Relaxed point defects in In2Mo3O12 (Pbcn)

Each is one defect in a periodic cell, named by the atoms that it adds and removes. Nearby atoms may have rearranged, and its site needn't be the most stable one. Unless it was free, the lattice is the bulk crystal's, which may come from another functional.

One interstitial Sc atom (In8Mo12O48Sc, net moment 1 μB), relaxed in r2SCAN with the lattice free:
69
Lattice="-0.006 9.6923 -0.0007 -0.0542 -0.0007 9.7477 13.4116 9.6834 9.6713" pbc="T T T"
O 1.224 10.461 1.629
O 2.337 3.551 1.958
Mo 0.01 9.434 2.391
O 0.826 8.415 3.57
Mo 1.954 3.834 3.657
Mo 4.8 8.603 3.713
O 1.92 5.575 3.936
O 4.774 10.357 3.877
O 0.373 3.151 4
O 3.14 3.059 4.702
O 3.582 7.911 4.785
In 5.096 12.062 5.126
In 1.595 7.262 5.185
O 7.122 11.358 5.416
O 7.568 6.357 6.191
O 5.51 4.096 6.303
O 1.19 8.904 6.497
O 2.285 6.152 6.868
O 4.427 11.016 6.878
Mo 6.712 5.018 7.217
In 6.706 8.296 7.204
Mo -0.029 0.221 7.266
O 8.983 10.992 7.58
O 5.867 6.418 8.173
O 7.896 13.799 8.162
O 0.755 1.205 8.494
Mo 1.87 5.805 8.545
Mo 4.712 10.72 8.598
O 1.708 4.062 8.723
O 0.341 6.579 8.934
O 4.549 8.991 8.957
O 6.293 11.354 9.046
In 8.321 12.061 9.324
In 11.811 16.948 9.272
O 3.507 11.572 9.549
O 3.12 6.404 9.633
O 9.846 7.903 9.705
O 10.284 12.768 9.716
In 5.058 7.155 9.996
In 1.531 2.418 10.058
O 7.034 8.029 10.273
O 13.035 12.816 10.455
O 11.517 15.261 10.534
O 8.67 10.37 10.589
Mo 8.625 8.615 10.763
Mo 11.46 13.515 10.79
O 12.607 18.126 10.859
O 5.623 5.447 11.126
O 7.686 13.139 11.058
O 4.428 8.15 11.789
Mo 6.698 14.147 12.103
O 8.909 8.16 12.435
O 11.059 13.205 12.48
O 12.216 10.434 12.853
O 7.747 15.199 13.057
O 5.728 13.14 13.166
O 6.333 7.998 13.936
In 11.826 12.101 14.142
Sc 8.301 7.151 14.216
O 10.192 16.134 14.596
O 9.856 11.526 14.656
O 8.772 8.965 15.218
O 12.996 16.265 15.25
O 11.601 13.765 15.444
Mo 8.637 10.693 15.607
O 12.612 10.932 15.737
Mo 11.461 15.506 15.65
O 11.067 15.832 17.336
O 12.148 8.887 17.68
